Relaxed crystal structures

Fe5Pt (P-3m1), relaxed in r2SCAN:
{"group": "P-3m1", "cell": {"a": 4.135, "c": 5.091}, "sites": [["Fe", "1a", 0, 0, 0], ["Fe", "2d", "1/3", "2/3", 0.1641], ["Fe", "2d", "1/3", "2/3", 0.6814], ["Pt", "1b", 0, 0, 0.5]]}

Fe5Pd (P-3m1), relaxed in r2SCAN:
{"group": "P-3m1", "cell": {"a": 4.123, "c": 5.096}, "sites": [["Fe", "1a", 0, 0, 0], ["Fe", "2d", "1/3", "2/3", 0.1637], ["Fe", "2d", "1/3", "2/3", 0.6821], ["Pd", "1b", 0, 0, 0.5]]}

Fe6NiPt (Fm-3m), relaxed in r2SCAN:
{"group": "Fm-3m", "cell": {"a": 7.353}, "sites": [["Pt", "4a", 0, 0, 0], ["Ni", "4b", 0.5, 0.5, 0.5], ["Fe", "24d", 0, 0.25, 0.25]]}

Fe6CoPt (P4/mmm), relaxed in r2SCAN:
{"group": "P4/mmm", "cell": {"a": 4.095, "c": 5.83}, "sites": [["Pt", "1a", 0, 0, 0], ["Co", "1d", 0.5, 0.5, 0.5], ["Fe", "1c", 0.5, 0.5, 0], ["Fe", "1b", 0, 0, 0.5], ["Fe", "4i", 0, 0.5, 0.262]]}

Fe7Ir2 (P-3m1), relaxed in r2SCAN:
{"group": "P-3m1", "cell": {"a": 4.143, "c": 7.637}, "sites": [["Fe", "1a", 0, 0, 0], ["Fe", "2d", "1/3", "2/3", 0.1102], ["Fe", "2c", 0, 0, 0.337], ["Fe", "2d", "1/3", "2/3", 0.4444], ["Ir", "2d", "1/3", "2/3", 0.7763]]}
